Relaxed surfaces of Hg2Ta2O7 (Fd-3m)

Miller indices refer to the conventional cell with roughly a = 10.4 Å. A slab's termination, or an adsorbate's site, needn't be the most stable one. Unless it was free, the lattice is the bulk crystal's, which may come from another functional.

A (111) slab (16 Hg, 56 O and 16 Ta atoms), relaxed in r2SCAN with the first 34 atoms held:
88
Lattice="7.4117 0 0 0 12.8374 0 0 0 27.3949" pbc="T T F"
O 1.853 5.349 11.624
O 5.559 11.768 11.624
O 4.153 2.397 11.989
O 6.965 2.397 11.989
O 5.559 4.833 11.989
O 0.447 8.816 11.989
O 3.259 8.816 11.989
O 1.853 11.252 11.989
O 0.447 0.258 13.502
O 3.259 0.258 13.502
O 1.853 2.694 13.502
O 4.153 6.677 13.502
O 6.965 6.677 13.502
O 5.559 9.112 13.502
Ta 0 2.14 13.893
Ta 3.706 2.14 13.893
Hg 1.853 5.349 13.893
Ta 5.559 5.349 13.893
Ta 0 8.558 13.893
Ta 3.706 8.558 13.893
Ta 1.853 11.768 13.893
Hg 5.559 11.768 13.893
O 5.559 1.586 14.285
O 4.153 4.021 14.285
O 6.965 4.021 14.285
O 1.853 8.004 14.285
O 0.447 10.44 14.285
O 3.259 10.44 14.285
O 0.447 1.882 15.798
O 3.259 1.882 15.798
O 5.559 5.865 15.798
O 4.153 8.3 15.798
O 6.965 8.3 15.798
O 1.853 12.283 15.798
O 4.227 2.441 7.317
O 6.89 2.44 7.317
O 5.559 4.746 7.317
O 0.522 8.858 7.317
O 3.185 8.86 7.317
O 1.852 11.165 7.317
O 1.853 3.823 7.733
O 0.531 6.111 7.736
O 3.174 6.112 7.73
O 5.559 10.241 7.733
O 4.237 12.53 7.73
O 6.88 12.53 7.736
Ta 5.558 1.138 7.883
Ta 3.765 4.245 7.883
Ta 7.353 4.244 7.884
Ta 1.853 7.556 7.883
Ta 0.059 10.663 7.884
Ta 3.647 10.664 7.883
O 5.557 1.553 9.712
O 4.125 4.039 9.713
O 6.993 4.035 9.712
O 1.855 7.972 9.712
O 0.419 10.454 9.712
O 3.287 10.458 9.713
O 1.85 1.067 10.49
O 5.562 7.486 10.49
Hg 0.027 0.015 10.969
Hg 3.674 0.017 10.976
Hg 1.851 3.174 10.976
Ta 5.558 3.208 10.966
Hg 3.737 6.435 10.976
Hg 7.385 6.433 10.969
Ta 1.854 9.626 10.966
Hg 5.561 9.593 10.976
O 2.131 5.497 16.049
O 5.281 11.915 16.049
Hg 5.396 1.125 16.828
Hg 3.776 4.403 16.774
Hg 2.016 7.544 16.828
Hg 3.635 10.821 16.774
Ta 1.611 0.9 17.021
Ta 5.8 7.319 17.021
O 5.231 3.152 17.789
O 2.181 9.571 17.789
Hg 0.457 4.423 17.868
O 7.232 6.349 17.853
Hg 6.955 10.842 17.868
O 0.18 12.767 17.853
O 3.04 0.464 18.216
O 1.378 2.645 18.228
O 4.372 6.883 18.216
O 6.034 9.064 18.228
Hg 3.505 2.517 18.928
Hg 3.907 8.935 18.928

A (211) slab (20 Hg, 70 O and 20 Ta atoms), relaxed in r2SCAN with the first 38 atoms held:
110
Lattice="7.4117 0 0 0 18.1548 0 0 0 25.5978" pbc="T T F"
O 1.853 10.982 11.175
O 1.853 15.521 11.175
O 4.153 3.418 11.471
O 6.965 3.418 11.471
O 4.153 17.034 11.471
O 6.965 17.034 11.471
Hg 0 6.052 11.729
Hg 3.706 6.052 11.729
Ta 0 15.129 11.729
Ta 3.706 15.129 11.729
O 0.447 8.686 11.987
O 3.259 8.686 11.987
O 0.447 13.224 11.987
O 3.259 13.224 11.987
O 5.559 1.121 12.283
O 5.559 14.737 12.283
O 1.853 0.756 12.799
Hg 1.853 3.026 12.799
Ta 5.559 3.026 12.799
O 1.853 5.295 12.799
Ta 1.853 12.103 12.799
Hg 5.559 12.103 12.799
O 5.559 4.93 13.315
O 5.559 9.469 13.315
O 0.447 10.982 13.611
O 3.259 10.982 13.611
O 0.447 15.521 13.611
O 3.259 15.521 13.611
Hg 0 0 13.869
Hg 3.706 0 13.869
Ta 0 9.077 13.869
Ta 3.706 9.077 13.869
O 4.153 2.634 14.127
O 6.965 2.634 14.127
O 4.153 7.173 14.127
O 6.965 7.173 14.127
O 1.853 8.686 14.423
O 1.853 13.224 14.423
O 1.472 10.081 6.492
O 5.579 14.693 7.161
O 1.524 7.139 7.253
O 0.261 2.317 7.693
Hg 1.006 0.473 7.847
Ta 1.648 8.983 7.815
O 2.923 4.012 7.917
O 4.099 6.577 8.05
Ta 2.421 5.803 8.397
Hg 5.975 5.919 8.444
Hg 1.801 14.953 8.582
O 1.815 12.868 8.746
O 1.912 17.03 8.694
Ta 5.546 15.32 8.788
O 0.386 4.996 8.868
O 5.601 17.176 8.925
O 5.451 3.49 9.087
O 3.021 9.595 9.065
O 0.382 9.455 9.196
Ta 7.355 3.058 9.429
Ta 3.607 3.163 9.617
Hg 0.041 11.979 9.564
Hg 3.608 11.971 9.562
O 4.078 1.229 9.836
O 6.991 14.631 9.812
O 4.076 14.653 9.799
O 6.88 1.214 9.945
O 1.92 7.327 9.857
O 1.763 2.577 10.026
O 2.896 5 10.091
O 5.539 11.261 10.464
Ta 5.487 0.142 10.601
Hg 5.611 9.049 10.559
Ta 1.861 9.014 10.717
O 5.658 6.959 10.839
Hg 1.848 18.085 10.757
Hg 1.848 6.121 14.841
O 5.658 17.247 14.759
Ta 1.861 15.192 14.88
Ta 5.487 5.909 14.996
Hg 5.611 15.157 15.039
O 5.539 12.945 15.133
O 2.896 1.052 15.507
O 1.763 3.475 15.572
O 6.88 4.837 15.653
O 1.92 16.879 15.74
O 4.078 4.823 15.762
O 4.076 9.553 15.799
O 6.991 9.576 15.786
Ta 3.607 2.889 15.981
Hg 0.041 12.227 16.034
Hg 3.608 12.235 16.036
Ta 7.355 2.993 16.169
O 0.382 14.751 16.402
O 5.451 2.561 16.511
O 3.021 14.611 16.533
O 0.386 1.056 16.73
O 5.601 7.031 16.673
Ta 5.546 8.886 16.81
O 1.912 7.177 16.903
O 1.815 11.338 16.852
Hg 1.801 9.253 17.015
Hg 5.975 0.133 17.154
Ta 2.421 0.249 17.2
O 4.099 17.63 17.548
O 2.923 2.039 17.681
Hg 1.006 5.578 17.751
Ta 1.648 15.223 17.783
O 0.261 3.735 17.905
O 1.524 17.067 18.344
O 5.579 9.514 18.437
O 1.472 14.125 19.106
